Relaxed crystal structures

Sr3Ir4Ga4 (I-43m), relaxed in r2SCAN:
{"group": "I-43m", "cell": {"a": 7.751}, "sites": [["Sr", "6b", 0, 0.5, 0.5], ["Ir", "8c", 0.1278, 0.1278, 0.1278], ["Ga", "8c", 0.3084, 0.3084, 0.3084]]}

SrIr2Ge2 (I4/mmm), relaxed in r2SCAN:
{"group": "I4/mmm", "cell": {"a": 4.199, "c": 10.795}, "sites": [["Sr", "2a", 0, 0, 0], ["Ir", "4d", 0, 0.5, 0.25], ["Ge", "4e", 0, 0, 0.3687]]}

SrIr3Si2 (P6/mmm), relaxed in r2SCAN:
{"group": "P6/mmm", "cell": {"a": 5.685, "c": 3.601}, "sites": [["Sr", "1a", 0, 0, 0], ["Si", "2c", "1/3", "2/3", 0], ["Ir", "3g", 0.5, 0, 0.5]]}

SrIr3GaSi (P-6m2), relaxed in r2SCAN:
{"group": "P-6m2", "cell": {"a": 5.696, "c": 3.69}, "sites": [["Sr", "1a", 0, 0, 0], ["Si", "1c", "1/3", "2/3", 0], ["Ga", "1e", "2/3", "1/3", 0], ["Ir", "3k", 0.496, 0.504, 0.5]]}

Sr2Ir3Zn14 (R-3m), relaxed in r2SCAN:
{"group": "R-3m", "cell": {"a": 9.083, "c": 13.15}, "sites": [["Sr", "6c", 0, 0, 0.3384], ["Zn", "6c", 0, 0, 0.1042], ["Ir", "9d", 0.5, 0, 0.5], ["Zn", "18f", 0.2856, 0, 0], ["Zn", "18h", 0.5026, 0.4974, 0.1531]]}
